Relaxed structures: amorphous In44Ga28Zn28 oxide

A learned potential made each cell by melting and quenching, and DFT then relaxed it at 0 K.

A cell of the glass, with its volume free (Ga12In18O57Zn12), relaxed in r2SCAN+rVV10:
99
Lattice="10.7159 0 0 0 10.7159 0 0 0 10.7159" pbc="T T T"
O 10.499 1.173 0.183
O 8.123 8.948 0.221
In 6.058 1.387 0.314
In 2.012 7.504 0.302
Ga 6.403 4.754 0.55
O 2.761 2.972 0.625
In 6.04 8.212 0.689
Ga 1.597 4.38 0.775
Ga 0.941 10.604 1.023
O 7.978 1.121 1.121
In 9.303 2.763 1.139
Ga 9.465 8.037 1.104
O 0.49 8.753 1.214
O 3.814 8.026 1.264
O 5.735 10.139 1.531
O 7.854 4.242 1.62
O 2.674 0.457 1.741
O 0.118 3.995 1.816
O 1.954 5.944 1.841
O 5.093 4.703 1.903
Zn 4.029 3.061 2.08
O 5.64 1.996 2.3
O 9.091 6.893 2.497
O 6.085 7.307 2.615
O 0.244 0.74 2.69
In 4.058 6.429 2.678
In 4 9.712 2.688
In 7.122 0.268 2.915
In 0.079 5.705 3.086
In 6.762 3.554 3.291
O 8.814 9.764 3.294
Ga 1.822 1.283 3.416
Ga 7.516 6.738 3.546
O 3.127 2.569 3.735
O 8.147 1.945 3.87
O 3.507 8.069 4.047
O 2.852 10.686 4.319
O 7.692 5.114 4.361
O 3.869 5.261 4.362
O 0.204 7.387 4.392
O 5.533 10.589 4.359
In 9.774 0.697 4.454
Ga 9.465 8.545 4.561
Ga 4.302 1.308 4.81
O 0.59 4.652 4.8
Zn 2.43 4.035 4.901
O 5.586 2.801 4.95
In 1.821 8.936 5.032
O 0.861 1.797 5.136
O 7.794 7.853 5.057
O 10.587 9.72 5.538
Zn 7.243 1.944 5.852
In 3.885 6.617 5.912
In 6.457 9.335 5.94
O 8.031 0.149 5.983
Zn 10.429 3.237 6.132
Zn 0.535 6.158 6.186
Zn 7.794 5.113 6.281
O 3.48 1.828 6.411
Ga 4.986 3.897 6.4
O 2.023 7.416 6.461
O 8.53 3.25 6.571
O 5.821 5.548 6.622
O 3.289 4.572 6.792
Ga 1.726 1.231 6.885
O 4.973 8.03 6.919
O 2.23 10.125 7.105
O 5.393 10.562 7.337
O 10.629 1.454 7.44
O 0.439 4.532 7.416
Zn 9.181 0.176 7.518
O 6.015 2.786 7.471
O 10.261 7.204 7.662
O 7.561 8.46 7.88
Zn 4.663 1.549 7.963
In 0.955 8.75 8.045
O 8.038 5.444 8.223
Zn 2.172 4.223 8.322
In 6.25 6.826 8.324
In 3.881 9.365 8.349
In 7.736 3.19 8.617
O 2.103 2.259 8.708
Zn 6.702 10.096 8.758
Ga 9.033 8.046 8.879
O 9.947 9.683 8.873
O 7.817 0.916 9.024
In 10.111 5.362 9.009
O 2.531 7.914 9.106
Zn 0.157 2.06 9.224
O 5.49 8.785 9.513
O 4.483 0.929 9.774
O 9.529 3.443 9.776
O 1.471 5.276 9.894
O 1.886 10.459 10.057
O 6.303 3.297 10.162
Ga 2.764 1.35 10.329
O 9.751 6.987 10.279
O 6.224 6.334 10.374
Zn 8.934 0.015 10.464

A cell of the glass, with its volume free (Ga11In19O57Zn12), relaxed in r2SCAN+rVV10:
99
Lattice="10.8495 0 0 0 10.8495 0 0 0 10.8495" pbc="T T T"
O 4.889 5.896 0.071
In 7.793 9.633 0.136
O 9.853 2.131 0.219
O 6.106 3.111 0.17
Ga 6.365 4.88 0.205
In 8.97 6.333 0.267
Zn 5.25 7.759 0.307
Ga 1.993 8.286 0.257
In 0.006 0.28 0.474
Zn 5.359 1.402 0.531
Zn 7.888 2.328 0.459
O 2.622 3.254 0.555
Zn 3.25 5.16 0.701
O 7.062 0.53 0.937
In 0.531 3.451 1.168
O 0.772 9.307 1.16
O 3.518 8.417 1.348
O 7.416 5.555 1.582
O 6.453 8.774 1.696
O 9.252 10.27 1.888
Zn 2.897 1.844 1.956
O 4.455 0.776 2.066
O 0.967 1.565 2.064
O 9.469 7.104 2.352
O 8.058 2.373 2.492
O 2.662 5.173 2.53
Ga 7.961 0.517 2.662
In 4.751 9.609 2.669
Zn 3.055 7.032 2.804
In 7.082 7.144 2.84
O 10.526 4.234 2.93
In 10.661 8.988 3.009
Ga 10.696 6.049 3.351
O 1.217 7.32 3.516
O 4.861 7.58 3.485
Ga 9.267 2.996 3.653
O 3.011 2.352 3.916
O 6.764 0.138 4.014
O 5.423 3.535 3.961
Zn 3.528 4.264 3.964
In 4.989 1.538 4.294
In 1.1 1.694 4.307
O 0.962 10.345 4.325
O 9.861 1.4 4.393
O 4.231 10.438 4.491
O 9.316 8.953 4.643
O 7.065 6.549 4.822
O 8.667 3.996 5.054
In 6.68 4.506 5.159
O 10.495 6.198 5.27
O 3.616 5.547 5.399
In 4.937 7.37 5.54
O 0.758 3.474 5.573
Zn 1.736 6.59 5.59
Zn 8.776 7.459 5.646
In 2.612 10.08 5.635
In 10.126 10.585 5.77
Ga 6.685 10.607 5.88
Ga 10.182 4.515 5.99
O 2.919 8.102 5.982
O 5.776 1.335 6.385
O 5.974 9.008 6.423
O 1.714 0.917 6.539
O 8.31 10.605 6.748
Zn 0.877 2.479 7.226
O 6.693 4.321 7.201
Zn 3.743 5.093 7.307
O 0.337 9.596 7.292
O 8.133 7.086 7.407
O 2.002 6.165 7.627
O 4.946 6.75 7.606
O 3.412 10.156 7.722
O 10.08 1.529 7.839
O 9.703 4.707 7.762
Ga 7.96 5.383 8.035
In 5.929 2.563 8.167
O 4.071 3.496 8.215
In 3.176 7.896 8.17
In 6.558 8.119 8.308
Ga 1.609 10.59 8.291
Ga 8.55 0.492 8.43
O 1.098 3.545 8.839
Zn 10.429 8.741 8.824
Ga 4.891 10.421 8.838
O 6.785 10.25 8.95
O 7.768 2.077 9.075
In 9.752 3.121 9.212
In 0.765 5.678 9.222
O 1.709 8.882 9.364
In 2.814 2.462 9.485
O 4.701 8.694 9.529
O 4.623 1.226 9.568
O 10.169 7.124 9.632
O 1.53 0.803 9.791
O 7.797 4.975 9.805
O 9.452 10.261 9.76
O 7.376 7.718 10.287
O 2.062 6.477 10.691
O 10.397 4.733 10.751

A cell of the glass, with its volume free (Ga12In18O56Zn11), relaxed in r2SCAN+rVV10:
97
Lattice="10.7519 0 0 0 10.7519 0 0 0 10.7519" pbc="T T T"
Ga 1.396 7.194 0.205
O 0.115 3.536 0.402
In 2.16 4.095 0.43
Zn 9.777 5.207 0.433
In 4.75 1.194 0.923
O 0.698 10.677 0.898
Ga 7.693 2.819 1.128
O 7.818 7.383 1.147
Ga 2.348 9.939 1.11
O 3.017 2.386 1.174
O 5.818 3.159 1.189
O 2.571 8.126 1.253
O 8.958 9.76 1.347
O 0.21 6.494 1.467
In 6.841 9.297 1.559
Zn 4.277 7.024 1.662
O 8.559 4.417 1.757
O 3.055 5.331 1.919
O 6.18 0.449 2.158
Zn 7.363 5.866 2.308
In 9.641 7.909 2.282
O 3.222 0.095 2.507
O 8.593 1.921 2.472
Zn 4.519 4.008 2.484
In 10.097 0.29 2.634
O 5.237 8.457 2.587
Ga 2.406 1.784 2.874
O 5.554 5.655 2.917
O 0.615 1.855 3.18
In 9.93 3.473 3.197
Zn 1.66 6.003 3.192
O 0.1 9.183 3.352
O 8.687 6.69 3.615
O 3.616 2.826 3.746
In 6.949 1.1 3.967
In 4.244 9.602 3.998
O 0.552 4.722 4.084
O 8.642 10.715 4.201
O 2.258 7.392 4.4
Ga 5.396 6.211 4.639
O 6.279 2.88 4.757
O 5.85 10.403 5.034
In 1.052 9.044 5.125
O 2.624 10.446 5.14
O 9.117 3.393 5.184
O 4.751 7.802 5.349
Zn 4.462 3.177 5.4
Ga 8.54 6.737 5.407
O 6.998 5.679 5.507
Ga 7.466 3.798 5.794
O 4.407 5.177 5.86
Ga 8.807 10.126 5.9
O 8.115 8.432 6.042
In 0.116 4.201 6.141
O 0.759 2.09 6.33
In 2.878 6.723 6.315
Ga 2.281 1.022 6.381
O 10.554 10.27 6.423
In 6.094 8.876 6.546
O 9.646 5.969 6.636
O 3.54 2.352 6.865
O 1.116 7.896 6.89
O 1.838 5.005 7.029
O 8.272 0.732 7.15
Ga 10.132 1.252 7.302
Zn 5.811 5.545 7.405
O 6.974 3.895 7.57
Ga 2.879 3.779 7.873
O 5.496 10.255 7.921
O 2.232 0.114 7.977
O 6.306 7.297 8.028
O 10.011 3.296 8.072
In 10.242 7.391 8.109
O 3.526 7.795 8.167
Zn 2.013 9.046 8.244
Zn 8.577 4.472 8.661
O 4.366 4.611 8.672
In 7.002 0.605 8.913
O 8.851 8.734 8.984
O 10.381 0.905 9.146
Zn 3.331 1.135 9.09
O 2.081 2.845 9.297
O 9.512 6.045 9.499
Zn 3.86 6.319 9.465
In 4.84 9 9.466
O 5.109 1.691 9.586
Ga 0.188 2.614 9.555
In 5.943 3.57 9.673
O 0.773 8.407 9.689
In 7.467 7.193 9.809
O 7.2 5.101 10.024
O 2.062 5.792 9.993
O 7.776 2.252 10.102
In 10.06 9.914 10.238
O 6.605 9.801 10.326
O 3.6 10.413 10.536
O 5.112 7.238 10.613

A cell of the glass, with its volume free (Ga12In18O56Zn11), relaxed in r2SCAN+rVV10:
97
Lattice="10.6964 0 0 0 10.6964 0 0 0 10.6964" pbc="T T T"
O 8.926 3.97 0.221
O 7.642 7.256 0.218
O 3.605 3.408 0.268
In 2.217 1.825 0.49
In 7.013 3.25 0.594
Zn 10.22 10.127 0.555
Ga 1.211 7.385 0.775
O 6.672 9.83 0.847
O 3.371 10.676 0.825
O 1.048 3.581 0.917
Ga 2.493 4.725 0.957
O 10.368 6.53 1.15
O 0.616 0.756 1.449
O 8.337 1.773 1.565
O 5.164 7.441 1.646
In 10.171 2.632 1.795
Zn 7.169 7.514 2.074
O 9.351 9.263 2.056
O 6.013 3.727 2.28
Zn 5.324 9.395 2.345
O 1.389 8.211 2.397
In 7.882 10.681 2.48
O 2.923 5.418 2.597
In 2.074 10.194 2.579
O 2.8 1.822 2.724
Zn 3.88 7.149 3.148
In 9.99 7.476 3.08
In 4.756 2.285 3.166
O 5.915 0.538 3.266
O 8.056 6.3 3.297
O 3.774 9.196 3.465
O 0.011 5.565 3.721
O 6.968 8.799 3.674
O 10.688 2.73 3.882
In 6.688 4.848 3.921
Ga 1.784 5.405 4.025
O 8.479 0.393 4.53
O 5.311 6.427 4.547
O 1.335 10.588 4.505
In 1.875 1.988 4.647
O 5.081 3.724 4.729
Ga 9.891 4.221 4.653
O 8.175 3.559 4.806
O 2.574 6.853 4.884
Ga 6.656 7.619 5.099
Zn 4.016 10.165 5.058
Zn 6.605 10.476 5.064
O 3.954 1.408 5.196
O 10.313 8.108 5.208
O 2.304 4.129 5.3
In 10.2 10.235 5.449
Ga 8.348 1.943 5.685
In 3.976 5.494 6.009
O 5.856 8.991 6.124
Ga 5.097 2.593 6.183
O 7.611 6.413 6.172
O 6.635 1.462 6.278
In 1.879 8.284 6.258
O 10.31 4.733 6.375
O 9.595 1.154 6.748
O 1.535 1.803 6.747
In 9.624 6.686 6.846
O 3.382 9.711 6.802
O 5.364 4.384 7.201
In 1.218 3.779 7.263
O 3.635 7.138 7.34
O 0.664 9.897 7.266
Zn 3.006 0.774 7.541
Ga 4.813 8.59 7.714
O 0.821 7.242 7.826
O 4.615 1.907 7.891
In 6.885 5.586 8.05
Ga 0.19 1.014 8.196
O 7.705 2.986 8.215
O 2.822 4.614 8.172
O 8.966 8.231 8.154
Ga 6.628 1.501 8.299
Ga 10.595 8.894 8.636
O 8.927 5.49 8.672
Zn 2.421 6.447 8.725
O 6.073 7.469 8.706
O 6.542 10.417 8.682
O 0.058 2.843 8.793
In 4.495 3.671 9.123
Ga 9.176 3.662 9.058
O 1.909 0.858 9.248
O 4.167 9.222 9.357
O 9.807 10.546 9.409
In 7.583 8.856 9.558
Zn 2.47 9.786 9.913
O 6.024 4.898 9.97
O 5.89 1.979 10.103
O 0.891 8.769 10.26
In 5.194 0.021 10.4
O 2.466 6.304 10.643
Zn 5.618 6.736 10.614
Zn 9.043 5.97 10.658
